Relaxed surfaces of Ba4Tc6O19 (I23)

Miller indices refer to the conventional cell with roughly a = 9.4 Å. A slab's termination, or an adsorbate's site, needn't be the most stable one. Unless it was free, the lattice is the bulk crystal's, which may come from another functional.

A (111) slab (16 Ba, 76 O and 24 Tc atoms, net moment 1.8 μB), relaxed in r2SCAN with the first 51 atoms held:
116
Lattice="13.2519 0 0 -6.617 11.482 0 0 0 25.6931" pbc="T T F"
O 6.164 6.286 10.645
Ba -0.017 2.385 10.683
O -2.282 6.354 10.674
O 2.252 6.357 10.669
Ba -4.577 10.306 10.689
O -0.009 10.287 10.673
Ba 4.559 10.308 10.685
Tc 5.688 0.543 10.773
Tc 9.926 4.677 10.766
Tc 4.233 6.29 10.764
O 8.895 0.33 11.199
O 2.45 3.661 11.202
O 8.55 7.536 11.207
Ba -0.009 7.662 11.339
O 13.234 0.011 11.525
O -2.039 3.918 11.916
O 4.243 7.789 11.926
O -2.296 11.292 11.935
O 0.436 5.1 12.322
Tc 2.366 5.214 12.287
Tc -3.326 6.827 12.285
Tc 0.912 10.961 12.278
O 6.608 1.217 12.378
O 4.347 5.147 12.382
O 8.881 5.15 12.377
O -2.477 8.578 12.368
O 2.013 9.337 12.371
O -1.951 6.048 13.313
O 2.356 6.81 13.311
O -0.018 2.634 13.379
Ba 4.55 2.655 13.391
Ba 8.666 2.653 13.395
Ba 6.609 6.214 13.388
O -0.462 10.115 13.351
O -4.374 10.186 13.375
O 4.344 10.183 13.379
Tc -0.938 4.372 13.478
Tc 3.3 8.506 13.471
Tc -2.393 10.119 13.47
O 2.269 4.159 13.905
O -4.176 7.49 13.907
O 1.924 11.365 13.913
Ba 13.234 0.01 14.044
O 6.608 3.84 14.231
O 4.234 0.136 14.632
O 10.947 3.639 14.641
O 4.587 7.747 14.621
Tc 0.903 3.308 14.984
O 7.062 8.93 15.028
Tc -4.26 9.043 14.992
Tc 3.3 10.656 14.991
O 2.795 0.351 6.824
O 11.53 2.302 6.799
O 5.532 8.889 6.807
O 8.756 2.534 7.903
O 4.408 2.625 7.912
O 6.642 6.341 7.96
Ba 0.317 10.17 8.144
Tc 3.529 1.025 8.185
Tc 10.584 2.586 8.167
Ba 1.982 6.14 8.16
Ba -2.366 6.718 8.153
Tc 5.718 7.934 8.184
O 1.855 3.563 8.527
O -0.013 7.682 8.459
O 2.621 11.33 8.523
O -4.46 8.116 8.562
O -2.194 4.166 9.008
O 4.113 7.538 9.022
O -1.95 11.305 9.015
Ba 6.615 3.838 9.091
O 7.024 1.199 9.471
O 4.136 4.811 9.459
O 8.675 5.503 9.472
Tc 8.918 1.275 9.553
O 11 1.481 9.644
Tc 3.25 3.131 9.562
Tc 7.657 7.116 9.561
O 2.376 1.228 9.667
O 6.466 8.807 9.687
O 4.703 2.254 10.518
O 8.953 2.979 10.509
O -0.014 5.031 15.088
O -2.288 8.988 15.108
O 2.288 8.984 15.094
O 10.734 0.975 15.213
O 2.052 1.695 15.209
O 8.701 2.391 16.137
O 4.308 2.728 16.123
Ba -1.952 6.448 16.113
O 6.857 6.433 16.085
Ba 2.057 6.587 16.111
O 4.744 9.942 16.127
Ba -0.098 9.967 16.116
Tc 3.329 0.64 16.203
O -0.433 2.468 16.155
Tc 11.001 2.61 16.205
Tc 5.539 8.309 16.154
O -4.329 10.627 16.158
O 0.014 7.657 16.693
Ba 6.608 3.867 16.758
O 1.849 3.967 16.789
O -4.141 7.908 16.795
O 2.271 11.129 16.803
O 4.615 0.338 17.312
O 10.615 3.869 17.322
O 4.653 7.328 17.274
Tc 9.274 1.259 17.448
Tc 3.046 2.822 17.435
Tc 7.523 7.454 17.442
O 6.678 8.971 17.805
O 2.205 1.338 17.895
O 10.98 1.277 17.899
O 3.95 3.427 18.737
O 8.311 1.732 18.761
O 7.524 6.382 18.756

A (211) slab (12 Ba, 57 O and 18 Tc atoms, net moment 0.8 μB), relaxed in r2SCAN with the first 37 atoms held:
87
Lattice="8.117 0 0 0.0151 13.2522 0 0 0 27.2029" pbc="T T F"
O 5.095 2.437 11.422
O 0.41 11.01 11.449
O 2.391 1.918 11.515
O 0.015 6.617 11.648
Ba 2.534 6.613 11.648
O 5.832 11.222 11.727
O 3.135 10.899 11.816
O 7.809 2.223 11.95
Tc 7.379 12.312 12.186
O 3.515 4.17 12.541
Tc 4.669 9.929 12.485
O 6.266 0.423 12.887
O 0.874 13.242 12.853
Tc 6.175 2.381 13.03
O 6.276 4.346 12.959
O 6.286 8.88 12.956
O 3.566 8.637 13.328
O 7.219 11.314 13.85
Ba 7.293 6.619 14.024
Tc 4.672 4.224 14.094
O 4.508 6.181 14.135
O 4.57 2.258 14.165
O 4.576 10.977 14.168
Ba 1.874 2.045 14.29
O 1.87 6.615 14.271
Ba 1.891 11.184 14.286
O 7.248 2.332 14.642
Tc 6.193 9.927 14.639
Tc 3.483 7.544 14.938
O 7.81 9.06 15.249
O 3.11 4.381 15.276
O 5.107 8.541 15.342
O 2.73 13.24 15.476
Ba 5.249 13.236 15.475
O 5.835 4.269 15.643
O 0.415 4.592 15.554
O 2.407 8.846 15.777
O 4.35 5.509 6.994
O 1.954 3.789 7.417
O 3.652 9.011 7.648
Tc 4.746 6.01 8.542
O 0.944 10.702 8.776
Tc 1.973 2.974 8.882
O 6.346 6.642 8.858
O 3.573 2.119 9.108
O 0.617 1.905 9.248
O 3.47 7.078 9.256
Tc 3.479 9.215 9.303
O 3.616 11.098 9.262
O 4.55 4.719 9.829
O 1.784 4.278 10.198
Tc 1.859 10.978 10.189
O 1.92 8.876 10.271
O 1.881 12.828 10.256
O 7.252 13.19 10.447
Ba 7.387 8.676 10.468
Ba 7.256 4.55 10.574
O 4.736 8.962 10.594
Ba 4.527 13.237 10.571
Tc 3.508 3.289 10.83
Tc 0.684 0.859 11.123
Tc 2.006 5.725 15.979
Tc 7.342 3.311 16.292
O 6.021 10.846 16.49
O 3.563 6.644 16.715
O 0.735 6.992 16.745
O 0.912 2.214 16.788
Tc 0.851 8.909 16.904
O 1.029 10.97 16.957
O 6.154 2.028 17.438
O 7.4 12.91 17.564
Tc 7.428 10.772 17.682
Ba 1.979 0.023 17.814
O 7.188 8.837 17.813
O 2.057 4.825 17.952
Ba 4.731 4.693 18.074
Ba 4.505 8.674 18.066
Tc 0.925 3.435 18.201
O 7.403 4.349 18.16
O 4.645 13.143 18.443
O 1.675 8.825 18.494
Tc 6.216 0.62 18.61
O 5.513 6.711 19.106
Ba 7.872 6.81 19.243
O 7.006 10.984 19.342
O 1.511 2.382 19.451
O 6.858 1.12 20.091

A (110) slab (8 Ba, 38 O and 12 Tc atoms, net moment 1 μB), relaxed in r2SCAN with the first 25 atoms held:
58
Lattice="8.117 0 0 -2.7004 7.6547 0 0 0 29.1404" pbc="T T F"
O 0.814 5.079 12.14
Ba -0.827 2.364 12.593
O 1.87 2.612 12.59
O 3.576 5.023 12.59
O -2.686 7.644 12.59
Ba -0.167 7.641 12.588
O 4.548 2.437 13.041
Tc 1.971 4.349 13.512
O 1.808 6.024 14.526
O 0.41 3.894 14.615
Ba 4.593 6.458 14.649
O 6.286 1.296 14.855
O 3.135 3.614 14.877
O -0.83 6.331 14.861
Tc 4.669 2.44 14.971
O 5.832 3.938 14.961
O 3.566 0.899 15.055
Tc -0.738 4.654 15.903
Tc 0.782 6.803 15.903
Tc 6.193 1.362 16.835
O -0.898 2.957 16.846
O 2.406 7.464 16.751
O 7.81 0.306 16.93
O 0.874 5.125 16.946
O 4.576 2.506 16.952
O -1.435 7.57 7.699
O 7.062 2.381 7.767
O 3.741 0.192 8.083
O 0.895 5.123 8.199
Ba 1.713 2.565 8.258
O 4.431 2.696 8.369
O 6.198 4.895 8.371
Tc -0.631 6.208 8.41
Tc 6.23 3.059 9.113
Tc 4.589 1.03 9.388
O 6.354 1.2 10.003
O -0.255 3.603 10.054
Tc 0.893 5.266 10.237
O 2.483 4.153 10.257
O -0.814 6.408 10.271
O 1.906 6.86 10.286
O 3.308 1.592 10.556
Ba 4.599 6.362 10.572
O 5.197 3.62 10.715
Tc 3.486 3.304 11.686
Ba 1.882 2.652 17.108
O 6.151 5.464 17.212
O -0.27 7.551 17.406
Tc -1.862 7.032 18.225
O 6.079 1.421 18.966
O 2.709 4.04 19.047
O 0.845 1.254 19.233
Ba 5.038 3.942 19.15
Ba 1.626 6.116 19.192
O 4.334 6.548 19.151
O -1.213 6.297 19.7
Tc 7.406 0.557 19.824
O 7.266 0.529 21.51

A (100) slab (12 Ba, 57 O and 18 Tc atoms, net moment 1.7 μB), relaxed in r2SCAN:
87
Lattice="9.3642 0 0 0 9.3773 0 0 0 30.6809" pbc="T T F"
O 3.265 0.025 7.827
O 6.085 9.342 7.823
Tc 4.676 9.373 8.829
O 4.732 1.819 9.168
O 4.686 4.667 9.154
O 4.625 7.55 9.169
Ba 7.792 1.406 9.274
Ba 1.561 7.968 9.284
O 9.255 3.457 10.253
O 0.107 5.933 10.286
O 6.784 5.986 10.349
O 2.586 3.381 10.366
Tc 4.636 3.292 10.477
Tc 4.735 6.081 10.479
O 9.354 0.001 10.557
O 5.972 0.055 10.57
O 3.381 9.309 10.577
O 6.632 3.252 10.717
O 2.731 6.116 10.712
Tc 1.428 4.711 10.871
Tc 7.939 4.662 10.869
O 4.472 1.887 11.9
O 4.684 4.684 11.874
O 4.902 7.483 11.913
Tc 4.684 0.002 11.992
Ba 1.52 1.42 12.114
Ba 7.842 7.944 12.113
O 1.408 4.545 12.664
O 7.96 4.827 12.662
O 5.983 0.129 13.39
O 3.33 9.225 13.373
Ba 6.052 3.187 13.831
Ba 3.314 6.199 13.822
O 0.001 9.376 13.842
O 9.279 2.752 14.027
O 0.086 6.625 14.027
Tc 0.002 4.687 14.159
Tc 3.378 0 15.34
Tc 6.014 0 15.34
Tc 0.008 1.305 15.342
O 1.888 1.275 15.251
O 4.679 1.472 15.333
O 1.528 4.689 15.34
O 4.685 4.689 15.34
O 7.838 4.689 15.34
O 4.679 7.906 15.348
Tc 0.008 8.072 15.339
O 7.487 8.1 15.257
O 7.487 1.277 15.424
O 1.888 8.103 15.43
Tc 0.002 4.69 16.522
O 0.086 2.753 16.654
O 9.279 6.625 16.654
O 0.001 0.001 16.839
Ba 3.314 3.178 16.859
Ba 6.052 6.191 16.85
O 3.33 0.152 17.308
O 5.983 9.248 17.291
O 7.96 4.55 18.019
O 1.408 4.832 18.017
Ba 7.842 1.433 18.568
Ba 1.52 7.957 18.567
Tc 4.684 9.376 18.688
O 4.902 1.895 18.768
O 4.684 4.693 18.807
O 4.472 7.49 18.781
Tc 1.428 4.667 19.81
Tc 7.939 4.715 19.812
O 2.731 3.261 19.969
O 6.632 6.126 19.963
O 9.354 -0.001 20.124
O 3.381 0.068 20.104
O 5.972 9.322 20.111
Tc 4.735 3.296 20.202
Tc 4.636 6.085 20.203
O 6.784 3.391 20.332
O 2.586 5.996 20.315
O 0.107 3.444 20.394
O 9.255 5.92 20.428
Ba 1.561 1.409 21.397
Ba 7.792 7.971 21.407
O 4.625 1.827 21.512
O 4.686 4.71 21.527
O 4.732 7.559 21.513
Tc 4.676 0.004 21.852
O 6.085 0.035 22.857
O 3.265 9.352 22.854
